Relaxed structures: P63/mmc C(0001) on R-3m Bi(0001)

13 cells of C(0001) on 4 of Bi(0001), with [52-70] along [1-210]; the film is strained by +2.2% and +2.2% in the plane and +0.4% along its normal. The learned potential PET-MAD placed the film on the substrate, for up to three pairs of terminations. DFT then relaxed up to 6 Å on each side of the interface, with the rest of the substrate held and the rest of the film rigid, and the same atoms of each slab alone.

The interface (Bi24C104), relaxed in r2SCAN+rVV10:
128
Lattice="9.0474 0 0 -4.5237 7.8353 0 0 0 38.4" pbc="T T F"
Bi -0.006 2.616 7.333
Bi 4.518 2.616 7.333
Bi -2.268 6.534 7.333
Bi 2.256 6.534 7.333
Bi 4.516 0.007 8.934
Bi 9.04 0.007 8.934
Bi 2.254 3.924 8.934
Bi 6.778 3.924 8.934
Bi 2.259 1.305 11.48
Bi 6.783 1.305 11.48
Bi -0.003 5.223 11.48
Bi 4.521 5.223 11.48
Bi -0.013 2.616 13.086
Bi 4.511 2.616 13.085
Bi -2.274 6.534 13.085
Bi 2.25 6.534 13.085
Bi 4.475 0.021 15.521
Bi 9.007 0.031 15.52
Bi 2.209 3.944 15.526
Bi 6.73 3.943 15.522
Bi 2.217 1.337 17.14
Bi 6.734 1.331 17.132
Bi -0.063 5.25 17.14
Bi 4.466 5.259 17.137
C 1.692 0.253 20.65
C 5.522 0.454 20.649
C 4.127 0.856 20.643
C 7.959 1.057 20.647
C 6.563 1.458 20.649
C 1.347 1.659 20.65
C -0.048 2.061 20.648
C 3.783 2.262 20.642
C 2.387 2.664 20.649
C 6.218 2.864 20.648
C 4.824 3.267 20.649
C -0.394 3.467 20.645
C -1.789 3.869 20.644
C 3.083 5.074 20.647
C -2.133 5.276 20.647
C 0.303 5.878 20.65
C -1.092 6.281 20.65
C 2.739 6.48 20.643
C 1.344 6.884 20.65
C -3.873 7.083 20.649
C 3.779 7.486 20.646
C -1.437 7.685 20.647
C 2.043 4.069 20.651
C 0.648 4.472 20.651
C 4.479 4.672 20.651
C 5.52 5.678 20.651
C 6.973 0.057 24.024
C 1.755 0.257 24.024
C 0.36 0.66 24.023
C 4.192 0.859 24.022
C 2.797 1.261 24.022
C 6.628 1.463 24.024
C 5.233 1.865 24.022
C 0.016 2.065 24.023
C -1.379 2.469 24.023
C 2.453 2.667 24.023
C 1.058 3.07 24.024
C 4.888 3.271 24.023
C 3.493 3.673 24.024
C -1.723 3.874 24.022
C 5.929 4.276 24.022
C 0.713 4.475 24.024
C -0.682 4.878 24.023
C 3.149 5.079 24.024
C 1.754 5.481 24.022
C 5.585 5.682 24.023
C 4.19 6.085 24.023
C -1.027 6.284 24.024
C -2.422 6.688 24.024
C 1.409 6.887 24.022
C 0.013 7.289 24.023
C 3.844 7.49 24.022
C 1.64 0.213 27.383
C 5.468 0.414 27.383
C 4.076 0.816 27.383
C 7.904 1.017 27.383
C 6.512 1.418 27.383
C 1.292 1.619 27.383
C -0.1 2.021 27.383
C 3.728 2.222 27.383
C 2.336 2.624 27.383
C 6.164 2.825 27.383
C 4.772 3.226 27.383
C -0.448 3.428 27.383
C -1.839 3.829 27.383
C 1.988 4.03 27.383
C 0.596 4.432 27.383
C 4.424 4.633 27.383
C 3.032 5.035 27.383
C -2.188 5.236 27.383
C 5.468 5.637 27.383
C 0.248 5.838 27.383
C -1.143 6.24 27.383
C 2.684 6.441 27.383
C 1.292 6.843 27.383
C -3.927 7.044 27.383
C 3.728 7.445 27.383
C -1.492 7.646 27.383
C 1.628 0.193 30.914
C 0.236 0.594 30.915
C 4.064 0.795 30.914
C 2.672 1.197 30.915
C 6.5 1.398 30.914
C 5.108 1.8 30.915
C -0.112 2.001 30.914
C 7.544 2.402 30.915
C 2.324 2.603 30.914
C 0.933 3.005 30.915
C 4.76 3.206 30.914
C 3.368 3.608 30.915
C -1.852 3.809 30.914
C 5.804 4.21 30.915
C 0.584 4.412 30.914
C -0.807 4.813 30.915
C 3.02 5.014 30.914
C 1.628 5.416 30.915
C 5.456 5.617 30.914
C 4.064 6.019 30.915
C -1.156 6.22 30.914
C -2.547 6.621 30.915
C 1.28 6.822 30.914
C -0.111 7.224 30.915
C 3.716 7.425 30.914
C 2.324 7.827 30.915

The strained slab of P63/mmc C(0001) alone (C104), relaxed in r2SCAN+rVV10:
104
Lattice="9.0474 0 0 -4.5237 7.8353 0 0 0 24" pbc="T T F"
C 1.721 0.247 6.984
C 5.552 0.447 6.984
C 4.156 0.849 6.983
C 7.987 1.05 6.984
C 6.591 1.453 6.985
C 1.375 1.652 6.983
C -0.02 2.055 6.985
C 3.811 2.254 6.984
C 2.415 2.658 6.984
C 6.247 2.858 6.984
C 4.851 3.26 6.985
C -0.365 3.46 6.984
C -1.76 3.863 6.985
C 2.073 4.063 6.983
C 0.676 4.466 6.984
C 4.508 4.666 6.983
C 3.113 5.069 6.984
C -2.103 5.268 6.983
C 5.548 5.671 6.984
C 0.332 5.872 6.982
C -1.064 6.274 6.983
C 2.768 6.474 6.983
C 1.373 6.877 6.983
C -3.843 7.077 6.983
C 3.808 7.479 6.984
C -1.408 7.679 6.982
C 7.064 0.074 10.369
C 1.847 0.274 10.373
C 0.453 0.675 10.37
C 4.283 0.876 10.37
C 2.887 1.278 10.37
C 6.718 1.48 10.364
C 5.324 1.884 10.367
C 0.107 2.082 10.37
C -1.289 2.484 10.367
C 2.543 2.684 10.367
C 1.148 3.087 10.366
C 4.98 3.289 10.366
C 3.585 3.691 10.368
C -1.633 3.889 10.368
C 6.019 4.292 10.37
C 0.804 4.492 10.368
C -0.592 4.894 10.368
C 3.24 5.097 10.369
C 1.843 5.497 10.374
C 5.674 5.699 10.369
C 4.279 6.101 10.37
C -0.934 6.301 10.372
C -2.33 6.705 10.37
C 1.498 6.903 10.371
C 0.104 7.306 10.373
C 3.936 7.506 10.367
C 1.768 0.255 13.754
C 5.595 0.456 13.754
C 4.204 0.858 13.754
C 8.031 1.058 13.754
C 6.639 1.46 13.754
C 1.42 1.661 13.754
C 0.028 2.063 13.754
C 3.855 2.264 13.754
C 2.464 2.666 13.754
C 6.291 2.867 13.754
C 4.899 3.268 13.754
C -0.32 3.469 13.754
C -1.712 3.871 13.754
C 2.115 4.072 13.754
C 0.724 4.474 13.754
C 4.551 4.675 13.754
C 3.16 5.077 13.754
C -2.06 5.277 13.754
C 5.595 5.679 13.754
C 0.376 5.88 13.754
C -1.016 6.282 13.754
C 2.812 6.483 13.754
C 1.42 6.885 13.754
C -3.8 7.086 13.754
C 3.856 7.487 13.754
C -1.364 7.688 13.754
C 6.975 0.033 17.286
C 1.756 0.234 17.286
C 0.364 0.636 17.286
C 4.191 0.837 17.286
C 2.8 1.239 17.286
C 6.627 1.44 17.286
C 5.236 1.842 17.286
C 0.016 2.043 17.286
C -1.376 2.444 17.286
C 2.451 2.645 17.286
C 1.06 3.047 17.286
C 4.887 3.248 17.286
C 3.496 3.65 17.286
C -1.724 3.851 17.286
C 5.931 4.252 17.286
C 0.712 4.453 17.286
C -0.68 4.855 17.286
C 3.147 5.056 17.286
C 1.756 5.458 17.286
C 5.583 5.659 17.286
C 4.192 6.061 17.286
C -1.028 6.262 17.286
C -2.42 6.663 17.286
C 1.408 6.864 17.286
C 0.016 7.266 17.286
C 3.843 7.467 17.286
